Relaxed crystal structures

Y2C2S (C2/m), relaxed in r2SCAN+rVV10:
{"group": "C2/m", "cell": {"a": 6.844, "b": 3.735, "c": 7.235, "beta": 114.94}, "sites": [["Y", "4i", 0.7242, 0, 0.2284], ["S", "2d", 0.5, 0, 0.5], ["C", "4i", 0.9489, 0, 0.06]]}

LiYCSe (C2/m), relaxed in r2SCAN+rVV10:
{"group": "C2/m", "cell": {"a": 7.144, "b": 3.87, "c": 10.262, "beta": 99.49}, "sites": [["Y", "4i", 0.402, 0, 0.1399], ["Se", "4i", 0.7931, 0, 0.3281], ["Li", "4i", 0.1386, 0, 0.4145], ["C", "4i", 0.0867, 0, 0.0348]]}

NaYCS (C2/m), relaxed in r2SCAN+rVV10:
{"group": "C2/m", "cell": {"a": 7.293, "b": 3.893, "c": 10.532, "beta": 99.42}, "sites": [["Y", "4i", 0.3964, 0, 0.1344], ["S", "4i", 0.7886, 0, 0.3036], ["Na", "4i", 0.136, 0, 0.4114], ["C", "4i", 0.0856, 0, 0.0327]]}

YCoC2 (Amm2), relaxed in r2SCAN+rVV10:
{"group": "Amm2", "cell": {"a": 3.564, "b": 4.467, "c": 5.948}, "sites": [["Y", "2a", 0, 0, 0], ["Co", "2b", 0.5, 0, 0.615], ["C", "4e", 0.5, 0.1541, 0.3067]]}

LiYCSe (C2/m), relaxed in rev-vdW-DF2:
{"group": "C2/m", "cell": {"a": 7.149, "b": 3.874, "c": 10.251, "beta": 99.56}, "sites": [["Y", "4i", 0.404, 0, 0.1397], ["Se", "4i", 0.7936, 0, 0.3276], ["Li", "4i", 0.139, 0, 0.4141], ["C", "4i", 0.0872, 0, 0.0345]]}

LiYCSe (P21/c), relaxed in r2SCAN+rVV10:
{"group": "P2_1/a", "cell": {"a": 6.912, "b": 4.086, "c": 10.44, "beta": 104.74}, "sites": [["Y", "4e", 0.3666, 0.9422, 0.1369], ["Se", "4e", 0.7665, 0.0142, 0.3275], ["Li", "4e", 0.1369, 0.9893, 0.4146], ["C", "4e", 0.9684, 0.1238, 0.0293]]}

LiYCSe (C2/m), relaxed in r2SCAN+rVV10:
{"group": "C2/m", "cell": {"a": 7.139, "b": 3.877, "c": 20.499, "beta": 99.53}, "sites": [["Se", "2a", 0, 0, 0], ["Y", "4i", 0.39, 0, 0.0928], ["Y", "4i", 0.1953, 0, 0.2324], ["C", "4i", 0.7051, 0, 0.1457], ["C", "4i", 0.8792, 0, 0.1801], ["Se", "4i", 0.5867, 0, 0.3268], ["Li", "4i", 0.9328, 0, 0.3708], ["Li", "4i", 0.6508, 0, 0.4549], ["Se", "2c", 0, 0, 0.5]]}
